Relaxed structures: Fm-3m Cs2PtCl6(110) on I4/mcm SrS2(112)

2 cells of Cs2PtCl6(110) on 3 of SrS2(112), with [001] along [1-31]; the film is strained by +4.1% and −1.7% in the plane and −0.5% along its normal. The learned potential PET-MAD placed the film on the substrate, for up to three pairs of terminations. DFT then relaxed up to 6 Å on each side of the interface, with the rest of the substrate held and the rest of the film rigid, and the same atoms of each slab alone.

The interface (72 Cl, 24 Cs, 12 Pt, 84 S and 42 Sr atoms), relaxed in r2SCAN+rVV10:
234
Lattice="5.7617 8.6307 0 -11.5234 8.6307 0 0 0 56" pbc="T T F"
S -6.879 6.473 7.21
S -1.118 6.473 7.21
S -6.879 15.104 7.21
S -2.055 3.219 7.934
S -7.822 9.733 7.934
S -2.06 9.733 7.934
S 3.701 9.733 7.934
S -7.817 11.85 7.934
S -2.055 11.85 7.934
Sr -4.976 4.351 8.028
Sr 0.785 4.351 8.028
Sr -10.742 8.599 8.029
Sr -4.98 8.599 8.029
Sr 0.781 8.599 8.029
Sr -4.976 12.982 8.028
S -8.483 6.478 8.575
S -2.721 6.478 8.575
S 3.04 6.478 8.575
S 1.259 2.158 10.106
S -4.503 10.789 10.106
S 1.259 10.789 10.106
Sr -2.379 4.313 10.789
S -5.25 5.419 10.813
S 0.512 5.419 10.813
S -5.245 7.526 10.813
S 0.517 7.526 10.813
Sr -8.138 8.637 10.79
Sr -2.377 8.637 10.79
Sr 3.385 8.637 10.79
Sr -8.141 12.944 10.789
Sr -2.379 12.944 10.789
S -5.25 14.05 10.813
S -5.245 16.156 10.813
S -0.312 2.159 11.52
S -6.074 10.79 11.52
S -0.312 10.79 11.52
S -7.715 6.473 12.967
S -1.953 6.473 12.967
S 3.808 6.473 12.967
S -2.741 3.209 13.664
Sr -5.621 4.315 13.664
Sr 0.14 4.315 13.664
Sr -11.383 8.631 13.664
Sr -5.621 8.631 13.664
Sr 0.14 8.631 13.664
S -8.502 9.737 13.664
S -2.741 9.737 13.664
S 3.021 9.737 13.664
S -8.502 11.84 13.664
S -2.74 11.84 13.664
Sr -5.621 12.946 13.664
S -3.528 6.473 14.361
S 2.234 6.473 14.361
S -3.528 15.104 14.361
S 0.576 2.158 15.827
S -5.185 10.788 15.827
S 0.576 10.788 15.827
Sr -3.092 4.315 16.523
Sr 2.67 4.315 16.523
S -5.973 5.422 16.523
S -0.211 5.422 16.523
S -5.973 7.524 16.523
S -0.211 7.524 16.523
Sr -8.854 8.631 16.523
Sr -3.092 8.631 16.523
Sr 2.67 8.631 16.523
Sr -3.092 12.946 16.523
S -5.973 14.053 16.523
S -5.973 16.155 16.523
S -0.998 2.158 17.22
S -6.76 10.788 17.22
S -0.998 10.788 17.22
S -8.417 6.473 18.686
S -2.656 6.473 18.686
S 3.106 6.473 18.686
S -3.443 3.209 19.383
Sr -0.562 4.315 19.383
Sr -6.324 8.631 19.383
Sr -0.562 8.631 19.383
Sr 5.199 8.631 19.383
S -9.205 9.737 19.383
S -3.443 9.737 19.383
S 2.319 9.737 19.383
S -9.205 11.84 19.383
S -3.443 11.84 19.383
Sr -6.324 12.946 19.383
Sr -0.562 12.946 19.383
S -4.231 6.473 20.079
S 1.531 6.473 20.079
S -4.231 15.104 20.079
S -5.864 10.806 21.515
S -0.126 2.169 21.574
S -0.134 10.776 21.557
Sr -3.798 4.298 22.247
S -0.889 5.415 22.222
S -6.695 7.52 22.234
S -0.877 7.523 22.18
Sr -9.575 8.624 22.23
S -6.702 14.078 22.198
Sr 1.964 4.321 22.273
S -6.686 5.412 22.279
S 4.812 7.554 22.287
Sr 1.983 8.631 22.288
Sr -3.8 8.66 22.251
Sr -3.783 12.944 22.268
S -7.429 10.744 22.929
S -1.675 2.156 23.011
S -1.688 10.836 22.987
S -3.242 6.459 24.247
S -3.508 15.118 24.377
S 2.321 6.521 24.544
Sr -6.961 12.96 24.929
Sr -1.241 8.601 24.953
S -9.745 9.746 24.983
S -4.201 3.237 25.074
S 1.71 3.204 25.136
Sr -1.161 4.298 25.113
Sr -6.918 8.52 25.058
S 1.512 9.778 25.092
S -4.142 11.851 25.103
S -4.153 9.733 25.155
Sr 4.485 8.725 25.315
Sr -1.245 13.106 25.252
S -4.815 6.563 25.613
S -5.155 15.103 25.685
S 0.672 6.499 25.875
Cl -2.177 2.65 27.504
Cl -7.918 6.579 27.468
Cl 0.49 0.807 27.624
Cl -5.47 4.387 27.865
Cl 3.504 8.296 28.946
Pt -0.959 1.614 29.258
Pt -6.77 5.68 29.338
Cl -5.377 7.57 29.262
Cs -5.274 14.625 29.295
Cl 0.363 3.534 29.423
Cs -2.534 5.662 29.442
Cs 0.476 10.004 29.352
Cl -2.464 12.472 29.379
Cs -8.208 10.066 29.452
Cl -2.459 2.479 30.91
Cl -8.146 6.862 30.871
Cl 0.285 0.553 30.95
Cl -5.527 4.788 31.104
Cl -2.402 8.92 31.148
Cl -8.137 13.28 31.147
Cl 0.29 6.97 31.176
Cl -5.448 11.346 31.161
Pt -1.056 7.968 32.829
Cs 3.312 7.952 32.836
Cl 0.297 9.882 32.821
Cl -8.161 10.391 32.844
Pt -6.804 12.308 32.825
Cl -5.454 14.225 32.829
Cs 0.339 3.697 32.898
Cl -2.415 6.056 32.863
Cs -5.413 8.014 32.863
Cs -2.478 12.243 32.904
Cl 0.293 7.016 34.488
Cl -2.394 8.949 34.484
Cl -5.469 11.332 34.488
Cl -8.156 13.264 34.484
Cl -2.39 2.475 34.75
Cl -8.152 6.791 34.75
Cl 0.295 0.542 34.753
Cl -5.466 4.857 34.753
Pt -1.05 1.506 36.404
Cl 0.281 3.433 36.404
Pt -6.811 5.822 36.404
Cs -2.471 5.808 36.404
Cl -5.48 7.748 36.404
Cl 3.38 8.212 36.405
Cs -8.232 10.124 36.404
Cs 0.372 10.15 36.403
Cl -2.381 12.527 36.405
Cs -5.39 14.466 36.403
Cl 0.293 0.543 38.06
Cl -2.394 2.476 38.055
Cl -5.469 4.859 38.06
Cl -8.156 6.791 38.055
Cl 0.295 7.015 38.324
Cl -2.39 8.948 38.321
Cl -5.466 11.33 38.324
Cl -8.152 13.264 38.321
Cs 0.372 3.677 39.975
Cl -2.381 6.054 39.977
Cs -5.39 7.993 39.975
Pt -1.05 7.98 39.976
Cs 3.291 7.966 39.976
Cl 0.281 9.906 39.976
Cl -8.143 10.369 39.977
Pt -6.811 12.295 39.976
Cs -2.471 12.281 39.976
Cl -5.48 14.221 39.976
Cl 0.293 7.016 41.631
Cl -2.394 8.949 41.627
Cl -5.469 11.332 41.631
Cl -8.156 13.264 41.627
Cl 0.295 0.542 41.896
Cl -2.39 2.475 41.893
Cl -5.466 4.857 41.896
Cl -8.152 6.791 41.893
Cs -2.456 5.816 43.531
Cs -8.218 10.131 43.531
Cs 0.355 10.149 43.533
Cs -5.407 14.464 43.533
Pt -1.049 1.509 43.551
Cl 0.291 3.425 43.551
Pt -6.811 5.824 43.551
Cl -5.471 7.741 43.551
Cl 3.368 8.226 43.55
Cl -2.394 12.541 43.55
Cl 0.286 0.553 45.222
Cl -2.39 2.467 45.217
Cl -5.475 4.868 45.222
Cl -8.151 6.782 45.217
Cl 0.283 7.008 45.431
Cl -2.395 8.965 45.425
Cl -5.479 11.323 45.431
Cl -8.157 13.28 45.425
Cs 0.383 3.834 47.082
Cl -2.443 6.099 47.102
Cs 3.265 7.826 47.082
Pt -1.059 7.987 47.095
Cs -5.379 8.149 47.082
Cl 0.321 9.878 47.103
Cl -8.204 10.415 47.102
Cs -2.497 12.141 47.082
Pt -6.82 12.303 47.095
Cl -5.441 14.193 47.103
Cl 0.266 7 48.739
Cl -2.39 8.977 48.73
Cl -5.495 11.316 48.739
Cl -8.152 13.293 48.73

The strained slab of Fm-3m Cs2PtCl6(110) alone (72 Cl, 24 Cs and 12 Pt atoms), relaxed in r2SCAN+rVV10:
108
Lattice="5.7617 8.6307 0 -11.5234 8.6307 0 0 0 34.56" pbc="T T F"
Cl 0.262 0.54 6.756
Cl -2.389 2.504 6.76
Cl -5.499 4.854 6.757
Cl -8.15 6.818 6.759
Pt -1.062 1.52 8.393
Cl 0.317 3.409 8.398
Cs -2.504 5.66 8.402
Pt -6.824 5.835 8.393
Cl -5.445 7.724 8.397
Cl 3.321 8.261 8.396
Cs -8.265 9.975 8.4
Cs 0.382 10.325 8.399
Cl -2.442 12.576 8.397
Cs -5.38 14.641 8.398
Cl 0.28 0.54 10.06
Cl -2.401 2.496 10.065
Cl -5.482 4.856 10.061
Cl -8.163 6.812 10.064
Cl 0.283 7.028 10.258
Cl -2.392 8.944 10.257
Cl -5.479 11.343 10.258
Cl -8.154 13.259 10.257
Cs 0.351 3.692 11.934
Cl -2.4 6.074 11.924
Cs -5.411 8.008 11.933
Pt -1.055 7.987 11.92
Cs 3.301 7.968 11.935
Cl 0.29 9.899 11.922
Cl -8.162 10.389 11.924
Pt -6.816 12.302 11.92
Cs -2.461 12.283 11.936
Cl -5.472 14.215 11.922
Cl 0.289 7.022 13.579
Cl -2.399 8.954 13.575
Cl -5.473 11.337 13.579
Cl -8.16 13.27 13.575
Cl 0.291 0.547 13.844
Cl -2.395 2.481 13.84
Cl -5.471 4.863 13.844
Cl -8.156 6.796 13.84
Pt -1.054 1.512 15.495
Cl 0.277 3.438 15.495
Pt -6.816 5.827 15.495
Cs -2.475 5.814 15.495
Cl -5.485 7.754 15.495
Cl 3.376 8.217 15.496
Cs -8.237 10.129 15.495
Cs 0.368 10.156 15.494
Cl -2.386 12.533 15.496
Cs -5.394 14.471 15.494
Cl -2.399 2.481 17.146
Cl -8.16 6.796 17.146
Cl 0.288 0.549 17.151
Cl -5.473 4.864 17.151
Cl 0.291 7.02 17.415
Cl -2.395 8.954 17.412
Cl -5.471 11.336 17.415
Cl -8.156 13.269 17.412
Cs 0.368 3.683 19.066
Cl -2.386 6.059 19.068
Cs -5.394 7.998 19.066
Pt -1.054 7.985 19.067
Cs 3.287 7.972 19.067
Cl 0.277 9.911 19.067
Cl -8.147 10.375 19.068
Pt -6.816 12.3 19.067
Cs -2.475 12.287 19.067
Cl -5.485 14.227 19.067
Cl 0.289 7.022 20.722
Cl -2.399 8.954 20.718
Cl -5.473 11.337 20.722
Cl -8.16 13.27 20.718
Cl 0.291 0.547 20.987
Cl -2.395 2.481 20.984
Cl -5.471 4.863 20.987
Cl -8.156 6.796 20.984
Pt -1.054 1.514 22.642
Cl 0.287 3.431 22.642
Pt -6.815 5.83 22.642
Cs -2.46 5.821 22.622
Cl -5.475 7.746 22.642
Cl 3.364 8.232 22.641
Cs -8.222 10.137 22.622
Cs 0.351 10.154 22.624
Cl -2.398 12.547 22.641
Cs -5.411 14.47 22.624
Cl 0.282 0.558 24.313
Cl -2.394 2.472 24.308
Cl -5.479 4.874 24.313
Cl -8.156 6.788 24.308
Cl 0.279 7.013 24.522
Cl -2.399 8.97 24.516
Cl -5.483 11.328 24.522
Cl -8.161 13.286 24.516
Cs 0.379 3.839 26.174
Cl -2.447 6.105 26.193
Cs 3.26 7.831 26.173
Pt -1.063 7.993 26.186
Cs -5.383 8.155 26.174
Cl 0.317 9.884 26.194
Cl -8.209 10.42 26.193
Cs -2.502 12.147 26.173
Pt -6.825 12.308 26.186
Cl -5.445 14.199 26.194
Cl 0.262 7.006 27.83
Cl -2.394 8.983 27.82
Cl -5.5 11.321 27.83
Cl -8.156 13.298 27.82
